Relaxed surfaces of SeTe4Zn5 (I-4)

Miller indices refer to the conventional cell with roughly a = 9.5 Å, c = 6.0 Å. A slab's termination, or an adsorbate's site, needn't be the most stable one. Unless it was free, the lattice is the bulk crystal's, which may come from another functional.

A (120) slab with O added as an adsorbate (1 O, 4 Se, 16 Te and 20 Zn atoms), relaxed in r2SCAN+rVV10 with the first 20 atoms held:
41
Lattice="5.9922 0 0 0 21.1818 0 0 0 20.8024" pbc="T T F"
Te 3.002 6.414 5.639
Te 2.992 2.119 5.677
Te 3.024 14.838 5.795
Te 3.029 18.965 5.786
Se 3.005 10.622 5.904
Zn 4.206 4.267 6.421
Zn 4.118 8.585 6.481
Zn 4.177 21.166 6.479
Zn 4.109 12.631 6.57
Zn 4.311 16.903 6.667
Zn 1.659 6.361 7.881
Zn 1.707 10.616 7.95
Zn 1.736 2.1 7.965
Zn 1.587 14.924 7.979
Zn 1.592 18.952 7.975
Te 0.137 4.211 8.13
Te 0.131 8.504 8.096
Te 0.142 21.168 8.149
Te 0.126 12.724 8.183
Se 0.143 16.938 8.238
Se 3.235 2.074 9.972
Te 3.051 6.357 10.184
Te 3.106 10.62 10.196
Te 3.128 14.884 10.167
Te 3.13 19.084 10.16
Zn 4.635 0.078 10.308
Zn 4.568 4.149 10.339
Zn 4.638 8.485 10.331
Zn 4.733 16.982 10.334
Zn 4.656 12.746 10.419
Zn 1.612 1.894 11.716
Zn 0.974 6.675 11.705
Zn 1.096 10.629 11.794
Zn 1.177 19.093 11.832
Zn 1.213 14.867 11.88
Se 5.902 8.662 12.398
Te 0.018 0.102 12.535
O 1.555 3.597 12.451
Te 5.854 4.528 12.6
Te 5.968 16.984 12.638
Te 5.972 12.759 12.678

A (120) slab with O added as an adsorbate (1 O, 4 Se, 16 Te and 20 Zn atoms), relaxed in r2SCAN+rVV10 with the first 20 atoms held:
41
Lattice="5.9922 0 0 0 21.1818 0 0 0 20.8024" pbc="T T F"
Te 3.002 6.414 5.639
Te 2.992 2.119 5.677
Te 3.024 14.838 5.795
Te 3.029 18.965 5.786
Se 3.005 10.622 5.904
Zn 4.206 4.267 6.421
Zn 4.118 8.585 6.481
Zn 4.177 21.166 6.479
Zn 4.109 12.631 6.57
Zn 4.311 16.903 6.667
Zn 1.659 6.361 7.881
Zn 1.707 10.616 7.95
Zn 1.736 2.1 7.965
Zn 1.587 14.924 7.979
Zn 1.592 18.952 7.975
Te 0.137 4.211 8.13
Te 0.131 8.504 8.096
Te 0.142 21.168 8.149
Te 0.126 12.724 8.183
Se 0.143 16.938 8.238
Se 3.121 2.072 10.05
Te 3.135 19.056 10.143
Te 3.059 6.311 10.172
Te 3.196 10.608 10.16
Te 3.128 14.86 10.169
Zn 4.592 0.076 10.325
Zn 4.535 4.1 10.304
Zn 4.736 16.958 10.335
Zn 4.685 8.429 10.355
Zn 4.691 12.737 10.405
Zn 1.298 2.017 11.606
Zn 0.974 6.134 11.686
Zn 1.187 19.027 11.81
Zn 1.215 14.849 11.878
Zn 1.373 10.799 11.966
Te 0.011 -0.001 12.53
Te 5.916 3.979 12.52
Se 5.807 8.063 12.488
O 1.278 9.065 12.623
Te 5.962 16.945 12.642
Te 5.956 12.758 12.695

A (120) slab with S added as an adsorbate (1 S, 4 Se, 16 Te and 20 Zn atoms), relaxed in r2SCAN+rVV10 with the first 20 atoms held:
41
Lattice="5.9922 0 0 0 21.1818 0 0 0 20.8024" pbc="T T F"
Te 3.002 6.414 5.639
Te 2.992 2.119 5.677
Te 3.024 14.838 5.795
Te 3.029 18.965 5.786
Se 3.005 10.622 5.904
Zn 4.206 4.267 6.421
Zn 4.118 8.585 6.481
Zn 4.177 21.166 6.479
Zn 4.109 12.631 6.57
Zn 4.311 16.903 6.667
Zn 1.659 6.361 7.881
Zn 1.707 10.616 7.95
Zn 1.736 2.1 7.965
Zn 1.587 14.924 7.979
Zn 1.592 18.952 7.975
Te 0.137 4.211 8.13
Te 0.131 8.504 8.096
Te 0.142 21.168 8.149
Te 0.126 12.724 8.183
Se 0.143 16.938 8.238
Se 3.19 2.087 9.995
Te 3.065 6.328 10.188
Te 3.116 10.606 10.198
Te 3.128 14.882 10.169
Te 3.13 19.096 10.16
Zn 4.627 0.101 10.304
Zn 4.603 4.096 10.318
Zn 4.728 16.986 10.341
Zn 4.654 8.47 10.351
Zn 4.657 12.74 10.424
Zn 0.986 6.647 11.706
Zn 1.109 10.627 11.803
Zn 1.165 19.125 11.828
Zn 1.721 1.994 11.91
Zn 1.213 14.881 11.886
Se 5.928 8.649 12.407
Te 0.034 0.16 12.509
Te 5.968 17.004 12.64
Te 5.665 4.625 12.698
Te 5.978 12.761 12.68
S 1.913 3.805 13.192

A (120) slab with S added as an adsorbate (1 S, 4 Se, 16 Te and 20 Zn atoms), relaxed in r2SCAN+rVV10 with the first 20 atoms held:
41
Lattice="5.9922 0 0 0 21.1818 0 0 0 20.8024" pbc="T T F"
Te 3.002 6.414 5.639
Te 2.992 2.119 5.677
Te 3.024 14.838 5.795
Te 3.029 18.965 5.786
Se 3.005 10.622 5.904
Zn 4.206 4.267 6.421
Zn 4.118 8.585 6.481
Zn 4.177 21.166 6.479
Zn 4.109 12.631 6.57
Zn 4.311 16.903 6.667
Zn 1.659 6.361 7.881
Zn 1.707 10.616 7.95
Zn 1.736 2.1 7.965
Zn 1.587 14.924 7.979
Zn 1.592 18.952 7.975
Te 0.137 4.211 8.13
Te 0.131 8.504 8.096
Te 0.142 21.168 8.149
Te 0.126 12.724 8.183
Se 0.143 16.938 8.238
Se 3.175 2.111 10.032
Te 3.043 6.35 10.134
Te 3.128 10.58 10.204
Te 3.133 14.876 10.175
Te 3.131 19.103 10.167
Zn 4.624 0.111 10.309
Zn 4.554 4.15 10.26
Zn 4.728 16.984 10.336
Zn 4.69 8.447 10.373
Zn 4.654 12.722 10.423
Zn 1.063 6.44 11.823
Zn 1.127 10.53 11.829
Zn 1.161 19.136 11.829
Zn 1.652 2.088 11.893
Zn 1.224 14.847 11.902
S 5.349 4.855 12.313
Se 0.002 8.512 12.416
Te 0.031 0.181 12.517
Te 5.981 16.997 12.629
Te 0.005 12.704 12.665
Te 1.454 4.152 13.439

A (120) slab with S added as an adsorbate (1 S, 4 Se, 16 Te and 20 Zn atoms), relaxed in r2SCAN+rVV10 with the first 20 atoms held:
41
Lattice="5.9922 0 0 0 21.1818 0 0 0 20.8024" pbc="T T F"
Te 3.002 6.414 5.639
Te 2.992 2.119 5.677
Te 3.024 14.838 5.795
Te 3.029 18.965 5.786
Se 3.005 10.622 5.904
Zn 4.206 4.267 6.421
Zn 4.118 8.585 6.481
Zn 4.177 21.166 6.479
Zn 4.109 12.631 6.57
Zn 4.311 16.903 6.667
Zn 1.659 6.361 7.881
Zn 1.707 10.616 7.95
Zn 1.736 2.1 7.965
Zn 1.587 14.924 7.979
Zn 1.592 18.952 7.975
Te 0.137 4.211 8.13
Te 0.131 8.504 8.096
Te 0.142 21.168 8.149
Te 0.126 12.724 8.183
Se 0.143 16.938 8.238
Se 3.138 2.158 9.971
Te 3.154 19.029 10.04
Te 3.146 6.299 10.14
Te 3.139 10.554 10.216
Te 3.163 14.894 10.198
Zn 4.51 0.109 10.272
Zn 4.642 4.103 10.323
Zn 4.707 8.427 10.363
Zn 4.649 12.718 10.427
Zn 4.81 16.994 10.354
Zn 1.134 6.325 11.767
Zn 1.126 10.473 11.835
Zn 1.656 2.061 11.874
Zn 1.232 14.908 11.919
Zn 1.577 19.216 12.07
Se 0.046 8.387 12.389
Te 0.098 4.036 12.516
Te 0.04 12.701 12.646
Te 0.098 17.152 12.64
Te 4.624 0.104 12.893
S 2.136 0.098 13.088

A (120) slab (4 Se, 16 Te and 20 Zn atoms), relaxed in r2SCAN+rVV10 with the first 20 atoms held:
40
Lattice="5.9922 0 0 0 21.1818 0 0 0 20.8024" pbc="T T F"
Te 3.002 6.414 5.639
Te 2.992 2.119 5.677
Te 3.024 14.838 5.795
Te 3.029 18.965 5.786
Se 3.005 10.622 5.904
Zn 4.206 4.267 6.421
Zn 4.118 8.585 6.481
Zn 4.177 21.166 6.479
Zn 4.109 12.631 6.57
Zn 4.311 16.903 6.667
Zn 1.659 6.361 7.881
Zn 1.707 10.616 7.95
Zn 1.736 2.1 7.965
Zn 1.587 14.924 7.979
Zn 1.592 18.952 7.975
Te 0.137 4.211 8.13
Te 0.131 8.504 8.096
Te 0.142 21.168 8.149
Te 0.126 12.724 8.183
Se 0.143 16.938 8.238
Se 3.133 2.128 10.068
Te 3.123 6.34 10.119
Te 3.128 10.562 10.206
Te 3.134 14.855 10.172
Te 3.139 19.08 10.153
Zn 4.585 0.117 10.325
Zn 4.582 4.137 10.321
Zn 4.733 16.966 10.336
Zn 4.702 8.448 10.352
Zn 4.655 12.705 10.421
Zn 1.309 2.166 11.642
Zn 1.115 6.436 11.733
Zn 1.122 10.482 11.821
Zn 1.181 19.082 11.823
Zn 1.212 14.8 11.883
Se 0.01 8.445 12.397
Te 0.03 0.099 12.515
Te 0.023 4.232 12.508
Te 5.99 16.948 12.626
Te 0.007 12.653 12.662
